Relaxed crystal structures

In3SnBr5 (P-1), relaxed in r2SCAN+rVV10:
{"group": "P-1", "cell": {"a": 9.717, "b": 10.053, "c": 6.398, "alpha": 108.34, "beta": 99.63, "gamma": 86.7}, "sites": [["In", "2i", 0.5766, 0.3871, 0.2931], ["In", "2i", 0.9822, 0.1844, 0.3137], ["In", "2i", 0.3665, 0.015, 0.3017], ["Sn", "2i", 0.1842, 0.588, 0.2489], ["Br", "2i", 0.0668, 0.8762, 0.1925], ["Br", "2i", 0.4485, 0.6827, 0.195], ["Br", "2i", 0.8804, 0.494, 0.2085], ["Br", "2i", 0.2749, 0.3077, 0.1774], ["Br", "2i", 0.6745, 0.0818, 0.1997]]}

In3SnBr5 (P21/m), relaxed in r2SCAN+rVV10:
{"group": "P2_1/m", "cell": {"a": 6.504, "b": 4.336, "c": 20.592, "beta": 84.43}, "sites": [["Br", "2e", 0.2468, 0.25, -0.0318], ["In", "2e", 0.5195, 0.25, 0.1291], ["In", "2e", 0.1651, 0.75, 0.084], ["Br", "2e", 0.9305, 0.25, 0.1785], ["Br", "2e", 0.4402, 0.75, 0.2475], ["Sn", "2e", 0.2481, 0.25, 0.3537], ["In", "2e", 0.8613, 0.75, 0.2959], ["Br", "2e", 0.6342, 0.25, 0.3888], ["Br", "2e", 0.1652, 0.75, 0.4406]]}

In3SnI5 (P-3m1), relaxed in r2SCAN+rVV10:
{"group": "P-3m1", "cell": {"a": 9.278, "c": 9.985}, "sites": [["In", "6i", 0.8059, 0.1941, 0.2393], ["Sn", "2d", "1/3", "2/3", 0.1882], ["I", "1a", 0, 0, 0], ["I", "3e", 0.5, 0, 0], ["I", "6i", 0.18, 0.82, 0.3652]]}

In3SnCl5 (Pc), relaxed in r2SCAN+rVV10:
{"group": "Pn", "cell": {"a": 9.106, "b": 6.499, "c": 9.28, "beta": 86.64}, "sites": [["Sn", "2a", 0.405, 0.2312, 0.795], ["In", "2a", 0.8294, 0.3098, 0.6079], ["In", "2a", 0.2235, 0.2815, 0.3761], ["In", "2a", 0.6256, 0.2875, 0.1822], ["Cl", "2a", 0.3265, 0.1146, 0.0853], ["Cl", "2a", 0.7154, 0.1497, 0.8901], ["Cl", "2a", 0.135, 0.1491, 0.7168], ["Cl", "2a", 0.5207, 0.2579, 0.5204], ["Cl", "2a", 0.9311, 0.1577, 0.2635]]}
